Relaxed structures from a DFT study of the Ga vacancy at the threading edge (a-type) dislocation in GaN (P63mc)

They can include metastable forms and reference structures, such as a clean host or a free molecule. Learned potentials proposed many of the starting structures, and made any amorphous part.

The defect in the dipole's cell (Ga339N340, charge +1), relaxed in r2SCAN:
679
Lattice="27.1054 0 -0.0001 1.511 27.6512 -0.0001 0 0 10.3674" pbc="T T T"
Ga 26.254 1.748 -0.001
Ga 4.125 4.731 -0.001
Ga 17.97 9.789 0.001
Ga 21.076 9.756 0.003
Ga 24.169 9.843 0.004
Ga 27.194 10.051 0.003
Ga 19.516 12.515 0.006
Ga 22.581 12.548 0.009
Ga 16.493 12.677 0.001
Ga 25.582 12.774 0.009
Ga 1.438 13.066 0.001
Ga 21.037 15.219 0.01
Ga 18.051 15.394 0.003
Ga 24.001 15.475 0.032
Ga 15.082 15.659 0
Ga 26.965 15.78 0.008
Ga 12.083 15.863 -0.001
Ga 2.883 15.98 0.004
Ga 9.045 16.016 0
Ga 5.962 16.059 0
Ga 19.638 18.037 0.044
Ga 22.386 18.151 0.039
Ga 16.749 18.408 0.003
Ga 25.302 18.494 0.029
Ga 13.718 18.603 0
Ga 1.245 18.69 0.01
Ga 10.633 18.745 0
Ga 4.363 18.797 0.003
Ga 7.505 18.814 0
Ga 15.623 21.283 0.005
Ga 26.457 21.335 0.023
Ga 2.632 21.484 0.004
Ga 5.887 21.551 0
Ga 21.057 23.722 0.011
Ga 17.559 23.881 0.004
Ga 24.535 23.909 0.017
Ga 27.938 24.093 0.003
Ga 4.194 24.233 0
Ga 19.358 26.496 0
Ga 22.73 26.502 0.001
Ga 15.957 26.646 0
Ga 26.141 26.66 0.004
Ga 2.443 26.833 0.001
Ga 18.927 21.115 0.057
Ga 23.136 21.132 0.07
N 5.21 7.798 1.95
N 6.78 7.806 1.95
N 17.974 9.799 1.945
N 21.078 9.766 1.947
N 24.172 9.857 1.947
N 14.905 9.95 1.946
N 11.877 10.145 1.943
N 27.204 10.071 1.946
N 3.031 10.386 1.924
N 8.943 10.419 1.922
N 5.986 10.654 1.899
N 19.519 12.532 1.939
N 22.571 12.569 1.942
N 16.505 12.701 1.942
N 25.56 12.812 1.949
N 13.511 12.918 1.943
N 1.424 13.084 1.94
N 10.533 13.139 1.936
N 4.431 13.301 1.929
N 7.523 13.319 1.928
N 21.024 15.228 1.924
N 18.059 15.427 1.935
N 15.095 15.688 1.943
N 26.942 15.807 1.948
N 12.095 15.883 1.941
N 2.866 15.999 1.942
N 9.058 16.034 1.939
N 5.961 16.073 1.94
N 19.611 18.109 1.941
N 16.738 18.435 1.935
N 13.717 18.619 1.942
N 4.359 18.799 1.947
N 7.507 18.818 1.945
N 10.638 18.754 1.943
N 19.525 1.529 1.963
N 16.197 1.58 1.963
N 22.864 1.574 1.964
N 12.83 1.726 1.962
N 26.255 1.72 1.964
N 2.564 1.9 1.966
N 9.432 1.909 1.965
N 6.001 2.075 1.972
N 17.882 4.271 1.958
N 21.169 4.259 1.958
N 24.48 4.332 1.96
N 14.587 4.362 1.958
N 0.736 4.492 1.963
N 11.247 4.523 1.961
N 4.172 4.704 1.971
N 7.823 4.718 1.97
N 19.525 6.999 1.953
N 22.738 7.025 1.954
N 16.321 7.064 1.952
N 25.96 7.145 1.955
N 13.12 7.207 1.953
N 2.093 7.366 1.952
N 9.893 7.408 1.95
N 23.959 15.548 1.962
N 22.266 18.307 1.954
N 25.272 18.523 1.956
N 1.231 18.696 1.95
N 19.039 21.01 1.993
N 23.142 21.122 1.969
N 15.651 21.259 1.957
N 26.456 21.316 1.969
N 12.379 21.428 1.953
N 2.631 21.468 1.958
N 5.889 21.539 1.954
N 9.134 21.524 1.953
N 21.04 23.674 1.982
N 17.584 23.818 1.969
N 24.534 23.888 1.975
N 14.18 24.029 1.96
N 27.936 24.063 1.964
N 4.192 24.207 1.961
N 10.831 24.19 1.959
N 7.514 24.252 1.96
N 19.36 26.46 1.97
N 22.719 26.469 1.971
N 15.969 26.604 1.965
N 26.138 26.628 1.967
N 2.441 26.8 1.964
N 12.575 26.791 1.962
N 5.835 26.953 1.965
N 9.191 26.95 1.965
Ga 20.534 19.721 2.531
Ga 17.854 0.674 2.59
Ga 21.201 0.678 2.591
Ga 14.485 0.806 2.589
Ga 24.59 0.818 2.592
Ga 0.892 0.99 2.593
Ga 11.095 0.986 2.59
Ga 4.312 1.159 2.589
Ga 7.687 1.159 2.588
Ga 16.218 3.431 2.589
Ga 19.524 3.378 2.59
Ga 22.839 3.421 2.591
Ga 12.885 3.573 2.589
Ga 26.193 3.559 2.591
Ga 2.488 3.744 2.595
Ga 9.502 3.757 2.593
Ga 5.999 3.957 2.595
Ga 17.908 6.113 2.591
Ga 21.139 6.1 2.592
Ga 14.682 6.207 2.589
Ga 24.381 6.173 2.591
Ga 0.535 6.33 2.59
Ga 11.448 6.368 2.587
Ga 3.82 6.53 2.591
Ga 8.174 6.548 2.59
Ga 19.519 8.834 2.595
Ga 16.396 8.902 2.594
Ga 22.655 8.859 2.596
Ga 25.762 8.98 2.597
Ga 13.32 9.051 2.592
Ga 1.697 9.195 2.596
Ga 10.289 9.243 2.593
Ga 4.608 9.557 2.587
Ga 7.376 9.571 2.586
Ga 17.97 11.624 2.595
Ga 21.058 11.588 2.597
Ga 24.135 11.684 2.599
Ga 14.941 11.791 2.592
Ga 27.138 11.917 2.594
Ga 11.943 11.996 2.589
Ga 2.998 12.207 2.591
Ga 8.97 12.242 2.588
Ga 5.982 12.411 2.589
Ga 19.496 14.333 2.598
Ga 22.579 14.374 2.605
Ga 16.499 14.53 2.589
Ga 25.542 14.655 2.598
Ga 13.526 14.765 2.589
Ga 1.413 14.915 2.594
Ga 10.529 14.971 2.589
Ga 4.432 15.106 2.592
Ga 7.501 15.124 2.591
Ga 21.036 16.995 2.57
Ga 18.075 17.238 2.592
Ga 23.86 17.413 2.591
Ga 15.156 17.533 2.589
Ga 26.862 17.644 2.6
Ga 12.132 17.721 2.588
Ga 2.824 17.823 2.593
Ga 5.939 17.895 2.591
Ga 9.055 17.858 2.589
Ga 17.2 20.227 2.572
Ga 24.833 20.337 2.566
Ga 13.944 20.444 2.579
Ga 28.141 20.52 2.587
Ga 4.28 20.627 2.588
Ga 7.507 20.647 2.587
Ga 10.724 20.583 2.584
Ga 19.272 22.887 2.593
Ga 22.86 22.898 2.581
Ga 15.817 23.098 2.585
Ga 26.285 23.145 2.588
Ga 2.547 23.301 2.589
Ga 12.461 23.265 2.585
Ga 5.863 23.374 2.588
Ga 9.156 23.36 2.587
Ga 21.045 25.565 2.593
Ga 17.633 25.685 2.587
Ga 24.468 25.722 2.592
Ga 14.228 25.874 2.588
Ga 27.881 25.899 2.591
Ga 4.167 26.049 2.59
Ga 10.85 26.036 2.588
Ga 7.512 26.098 2.588
N 17.912 6.119 4.544
N 21.132 6.108 4.545
N 14.708 6.207 4.542
N 24.355 6.178 4.544
N 0.452 6.321 4.54
N 11.533 6.356 4.539
N 3.563 6.488 4.52
N 8.436 6.505 4.519
N 19.516 8.833 4.539
N 16.399 8.896 4.537
N 22.647 8.856 4.539
N 13.338 9.035 4.535
N 25.745 8.968 4.537
N 1.66 9.171 4.531
N 10.331 9.219 4.53
N 4.536 9.542 4.5
N 7.451 9.556 4.499
N 17.964 11.617 4.533
N 21.057 11.582 4.536
N 24.141 11.67 4.536
N 14.935 11.775 4.533
N 27.15 11.891 4.535
N 11.941 11.977 4.533
N 2.996 12.2 4.523
N 8.977 12.236 4.521
N 5.984 12.375 4.51
N 19.498 14.33 4.527
N 22.585 14.362 4.535
N 16.493 14.516 4.528
N 25.573 14.612 4.535
N 13.522 14.747 4.534
N 1.427 14.901 4.534
N 10.525 14.96 4.531
N 4.442 15.089 4.528
N 7.497 15.108 4.527
N 21.039 17 4.495
N 18.082 17.226 4.52
N 23.95 17.313 4.522
N 15.167 17.518 4.536
N 26.883 17.625 4.545
N 12.136 17.71 4.536
N 2.833 17.813 4.538
N 5.941 17.889 4.536
N 9.054 17.85 4.535
N 20.361 19.872 4.537
N 17.19 20.243 4.536
N 24.884 20.318 4.544
N 13.946 20.447 4.541
N 28.147 20.525 4.548
N 4.281 20.634 4.545
N 10.726 20.587 4.543
N 7.507 20.653 4.543
N 9.156 23.377 4.549
N 17.852 0.693 4.558
N 21.201 0.7 4.558
N 14.481 0.834 4.553
N 24.589 0.847 4.556
N 0.891 1.021 4.557
N 11.094 1.013 4.554
N 4.317 1.193 4.56
N 7.683 1.191 4.559
N 16.219 3.446 4.551
N 19.523 3.393 4.551
N 22.835 3.44 4.552
N 12.892 3.589 4.55
N 26.184 3.579 4.552
N 2.475 3.759 4.559
N 9.516 3.769 4.558
N 6 4.017 4.571
N 19.242 22.926 4.568
N 22.845 22.963 4.565
N 15.816 23.12 4.554
N 26.283 23.172 4.559
N 2.547 23.325 4.553
N 12.462 23.283 4.55
N 5.864 23.393 4.55
N 21.04 25.581 4.57
N 17.624 25.72 4.556
N 24.466 25.754 4.56
N 14.225 25.903 4.553
N 27.881 25.932 4.556
N 4.171 26.081 4.556
N 7.512 26.122 4.554
N 10.846 26.063 4.554
Ga 4.883 7.716 5.084
Ga 7.11 7.728 5.083
Ga 19.641 18.081 5.128
Ga 18.891 21.097 5.12
Ga 16.194 1.607 5.18
Ga 19.526 1.553 5.181
Ga 22.868 1.602 5.182
Ga 26.254 1.749 5.182
Ga 12.827 1.755 5.179
Ga 2.56 1.927 5.182
Ga 9.432 1.935 5.18
Ga 6 2.111 5.178
Ga 17.883 4.285 5.18
Ga 21.168 4.275 5.18
Ga 24.474 4.349 5.179
Ga 14.592 4.376 5.177
Ga 0.717 4.505 5.177
Ga 11.265 4.535 5.174
Ga 4.125 4.731 5.182
Ga 7.869 4.745 5.181
Ga 19.524 7.002 5.181
Ga 22.725 7.027 5.181
Ga 16.332 7.064 5.179
Ga 25.917 7.143 5.179
Ga 13.164 7.202 5.176
Ga 1.948 7.354 5.178
Ga 10.042 7.395 5.176
Ga 17.971 9.789 5.185
Ga 21.076 9.757 5.187
Ga 24.169 9.844 5.188
Ga 14.907 9.934 5.182
Ga 11.893 10.127 5.181
Ga 27.194 10.051 5.184
Ga 3.011 10.381 5.178
Ga 8.967 10.415 5.176
Ga 5.988 10.577 5.165
Ga 19.517 12.517 5.189
Ga 22.58 12.55 5.193
Ga 16.493 12.678 5.183
Ga 25.583 12.773 5.186
Ga 13.499 12.893 5.181
Ga 1.438 13.067 5.184
Ga 10.524 13.124 5.18
Ga 4.447 13.271 5.181
Ga 7.511 13.289 5.18
Ga 21.034 15.232 5.193
Ga 18.051 15.394 5.181
Ga 24.009 15.478 5.187
Ga 15.082 15.659 5.181
Ga 26.966 15.781 5.191
Ga 12.082 15.863 5.182
Ga 2.884 15.981 5.186
Ga 9.045 16.016 5.183
Ga 5.962 16.059 5.183
Ga 22.397 18.081 5.243
Ga 16.743 18.416 5.182
Ga 25.295 18.5 5.192
Ga 13.715 18.605 5.181
Ga 1.246 18.69 5.187
Ga 10.632 18.745 5.182
Ga 4.363 18.797 5.184
Ga 7.505 18.814 5.183
Ga 23.194 21.152 5.158
Ga 15.614 21.282 5.156
Ga 26.466 21.333 5.17
Ga 12.364 21.44 5.175
Ga 2.635 21.485 5.181
Ga 9.128 21.534 5.18
Ga 5.888 21.551 5.181
Ga 21.054 23.709 5.194
Ga 17.56 23.884 5.184
Ga 24.538 23.917 5.187
Ga 14.165 24.066 5.18
Ga 27.94 24.096 5.185
Ga 4.195 24.234 5.182
Ga 10.821 24.215 5.18
Ga 7.511 24.274 5.181
Ga 19.358 26.493 5.182
Ga 22.728 26.501 5.184
Ga 15.957 26.647 5.18
Ga 26.142 26.662 5.185
Ga 2.444 26.834 5.183
Ga 12.565 26.825 5.18
Ga 5.838 26.982 5.181
Ga 9.183 26.979 5.18
N 21.625 19.919 5.302
N 19.526 1.527 7.146
N 16.198 1.579 7.146
N 22.864 1.571 7.148
N 12.828 1.73 7.146
N 26.255 1.719 7.147
N 2.565 1.902 7.15
N 9.43 1.912 7.148
N 17.883 4.27 7.141
N 21.169 4.258 7.142
N 24.479 4.33 7.143
N 14.587 4.362 7.142
N 0.737 4.491 7.146
N 11.246 4.525 7.145
N 19.525 6.998 7.136
N 22.738 7.022 7.137
N 16.321 7.064 7.136
N 25.96 7.141 7.138
N 13.12 7.207 7.137
N 2.095 7.362 7.135
N 9.893 7.408 7.134
N 5.212 7.797 7.133
N 6.781 7.806 7.133
N 17.974 9.799 7.129
N 21.078 9.763 7.13
N 14.905 9.949 7.129
N 24.173 9.851 7.131
N 11.878 10.145 7.126
N 27.21 10.058 7.128
N 3.034 10.382 7.107
N 8.943 10.419 7.105
N 5.988 10.653 7.082
N 19.522 12.531 7.122
N 22.573 12.561 7.126
N 16.505 12.696 7.124
N 25.577 12.777 7.128
N 13.512 12.917 7.126
N 1.429 13.076 7.123
N 10.534 13.139 7.12
N 4.434 13.299 7.113
N 7.525 13.318 7.112
N 21.032 15.243 7.113
N 18.058 15.409 7.114
N 24.017 15.462 7.125
N 15.097 15.686 7.126
N 26.959 15.792 7.133
N 12.096 15.882 7.124
N 2.876 15.997 7.125
N 9.06 16.033 7.122
N 5.966 16.072 7.123
N 19.627 18.059 7.063
N 16.736 18.441 7.128
N 25.329 18.504 7.14
N 13.711 18.621 7.126
N 1.266 18.701 7.13
N 4.373 18.801 7.13
N 7.512 18.818 7.128
N 10.636 18.755 7.127
N 18.744 21.124 7.081
N 23.427 21.174 7.12
N 15.546 21.295 7.12
N 26.551 21.34 7.131
N 12.348 21.436 7.132
N 2.662 21.478 7.137
N 5.897 21.543 7.136
N 9.128 21.527 7.135
N 14.163 24.045 7.142
N 27.949 24.073 7.146
N 4.197 24.213 7.144
N 10.825 24.196 7.142
N 7.514 24.256 7.143
N 15.961 26.616 7.147
N 26.14 26.629 7.15
N 2.444 26.804 7.147
N 12.57 26.798 7.145
N 5.836 26.955 7.149
N 9.19 26.953 7.148
N 6.001 2.076 7.156
N 4.173 4.703 7.154
N 7.822 4.719 7.154
N 22.481 18.012 7.151
N 21.043 23.638 7.172
N 17.555 23.853 7.153
N 24.546 23.891 7.154
N 19.36 26.456 7.153
N 22.72 26.462 7.154
Ga 22.265 19.814 7.578
Ga 17.856 0.673 7.774
Ga 21.2 0.675 7.775
Ga 14.482 0.813 7.773
Ga 24.591 0.819 7.776
Ga 0.893 0.992 7.777
Ga 11.092 0.991 7.774
Ga 4.313 1.16 7.773
Ga 7.686 1.161 7.772
Ga 16.218 3.431 7.773
Ga 19.524 3.377 7.774
Ga 22.838 3.42 7.774
Ga 12.884 3.576 7.773
Ga 26.193 3.559 7.775
Ga 2.489 3.744 7.779
Ga 9.502 3.759 7.777
Ga 5.999 3.958 7.779
Ga 17.908 6.113 7.775
Ga 21.139 6.098 7.775
Ga 14.683 6.207 7.773
Ga 24.381 6.17 7.775
Ga 0.535 6.328 7.774
Ga 11.448 6.369 7.771
Ga 3.822 6.529 7.774
Ga 8.174 6.548 7.774
Ga 19.519 8.832 7.778
Ga 16.396 8.902 7.777
Ga 22.655 8.856 7.78
Ga 13.32 9.05 7.776
Ga 25.763 8.975 7.781
Ga 1.702 9.188 7.78
Ga 10.289 9.243 7.777
Ga 4.61 9.555 7.771
Ga 7.377 9.57 7.77
Ga 17.972 11.623 7.779
Ga 21.059 11.583 7.782
Ga 24.138 11.676 7.783
Ga 14.94 11.789 7.776
Ga 27.152 11.898 7.779
Ga 11.944 11.995 7.773
Ga 3.004 12.203 7.775
Ga 8.971 12.241 7.772
Ga 5.985 12.409 7.773
Ga 19.506 14.33 7.781
Ga 22.588 14.364 7.784
Ga 16.495 14.52 7.775
Ga 25.584 14.6 7.786
Ga 13.526 14.763 7.773
Ga 1.43 14.906 7.779
Ga 10.53 14.97 7.772
Ga 4.44 15.103 7.777
Ga 7.504 15.122 7.775
Ga 21.047 16.992 7.811
Ga 18.057 17.201 7.765
Ga 24.045 17.249 7.829
Ga 15.144 17.527 7.774
Ga 26.923 17.63 7.782
Ga 12.127 17.718 7.772
Ga 2.848 17.819 7.779
Ga 5.947 17.893 7.775
Ga 9.056 17.857 7.773
Ga 19.684 19.737 7.828
Ga 16.997 20.268 7.775
Ga 25.076 20.326 7.804
Ga 13.889 20.451 7.768
Ga 28.203 20.523 7.777
Ga 4.298 20.628 7.773
Ga 7.508 20.647 7.772
Ga 10.709 20.585 7.77
Ga 19.215 22.928 7.78
Ga 22.909 22.94 7.796
Ga 15.789 23.122 7.769
Ga 26.311 23.158 7.774
Ga 2.558 23.307 7.773
Ga 12.451 23.271 7.769
Ga 5.866 23.377 7.772
Ga 9.153 23.363 7.771
Ga 21.045 25.558 7.774
Ga 17.62 25.706 7.773
Ga 24.475 25.728 7.778
Ga 14.221 25.885 7.772
Ga 27.886 25.906 7.777
Ga 10.847 26.04 7.772
Ga 4.17 26.053 7.774
Ga 7.512 26.1 7.772
N 21.773 19.875 9.525
N 17.852 0.694 9.74
N 21.202 0.7 9.741
N 14.481 0.833 9.738
N 24.589 0.846 9.74
N 0.891 1.02 9.741
N 11.094 1.012 9.739
N 4.317 1.193 9.744
N 7.683 1.191 9.744
N 16.219 3.446 9.734
N 19.523 3.393 9.735
N 22.835 3.44 9.735
N 12.892 3.589 9.734
N 26.183 3.579 9.736
N 2.475 3.758 9.743
N 9.516 3.769 9.742
N 17.912 6.119 9.728
N 21.132 6.108 9.728
N 14.708 6.207 9.726
N 24.355 6.178 9.728
N 0.452 6.32 9.724
N 11.533 6.355 9.723
N 3.563 6.488 9.704
N 8.436 6.505 9.703
N 19.516 8.832 9.722
N 16.399 8.895 9.72
N 22.647 8.855 9.723
N 13.338 9.035 9.719
N 25.745 8.967 9.721
N 1.66 9.171 9.716
N 10.331 9.219 9.714
N 4.536 9.541 9.684
N 7.451 9.556 9.683
N 17.964 11.616 9.717
N 21.057 11.581 9.72
N 24.142 11.669 9.721
N 14.935 11.775 9.717
N 27.149 11.891 9.721
N 11.941 11.977 9.717
N 2.996 12.2 9.707
N 8.977 12.236 9.705
N 5.984 12.375 9.694
N 19.497 14.327 9.709
N 22.59 14.359 9.714
N 16.493 14.516 9.713
N 25.569 14.611 9.727
N 13.522 14.747 9.718
N 1.427 14.9 9.719
N 10.526 14.961 9.714
N 4.442 15.089 9.712
N 7.497 15.108 9.711
N 21.035 16.995 9.711
N 18.093 17.226 9.692
N 15.17 17.517 9.717
N 26.887 17.623 9.726
N 12.138 17.71 9.72
N 2.834 17.813 9.723
N 5.941 17.889 9.72
N 9.055 17.85 9.719
N 20.218 19.816 9.661
N 17.209 20.25 9.737
N 13.953 20.449 9.732
N 28.142 20.526 9.738
N 4.28 20.635 9.731
N 10.728 20.587 9.729
N 7.507 20.653 9.729
N 15.815 23.116 9.737
N 26.282 23.166 9.741
N 2.547 23.324 9.737
N 12.462 23.282 9.734
N 5.864 23.393 9.734
N 9.156 23.377 9.733
N 21.04 25.587 9.748
N 17.625 25.719 9.743
N 24.466 25.749 9.745
N 14.226 25.902 9.738
N 27.881 25.931 9.741
N 4.171 26.08 9.74
N 7.512 26.121 9.738
N 10.846 26.062 9.738
N 6 4.017 9.755
N 23.954 17.302 9.751
N 24.878 20.31 9.751
N 19.244 22.915 9.751
N 22.843 22.955 9.752
Ga 4.883 7.716 10.268
Ga 7.11 7.728 10.267
Ga 5.988 10.577 10.349
Ga 16.194 1.607 10.364
Ga 19.527 1.553 10.366
Ga 22.868 1.603 10.366
Ga 12.827 1.755 10.364
Ga 2.56 1.927 10.366
Ga 9.433 1.934 10.364
Ga 6 2.111 10.362
Ga 17.883 4.285 10.364
Ga 21.168 4.275 10.364
Ga 24.474 4.349 10.363
Ga 14.592 4.376 10.361
Ga 0.717 4.505 10.361
Ga 11.265 4.535 10.358
Ga 7.869 4.745 10.365
Ga 19.524 7.001 10.365
Ga 22.725 7.027 10.365
Ga 16.331 7.064 10.363
Ga 25.917 7.143 10.363
Ga 13.164 7.202 10.36
Ga 1.948 7.353 10.363
Ga 10.042 7.395 10.36
Ga 14.907 9.934 10.366
Ga 11.893 10.127 10.365
Ga 3.011 10.38 10.362
Ga 8.967 10.415 10.36
Ga 13.499 12.893 10.365
Ga 10.524 13.124 10.364
Ga 4.447 13.271 10.366
Ga 7.511 13.289 10.364
Ga 12.368 21.44 10.366
Ga 9.129 21.534 10.366
Ga 14.166 24.064 10.366
Ga 10.822 24.215 10.365
Ga 7.511 24.273 10.365
Ga 12.566 26.824 10.365
Ga 5.838 26.982 10.365
Ga 9.183 26.979 10.364
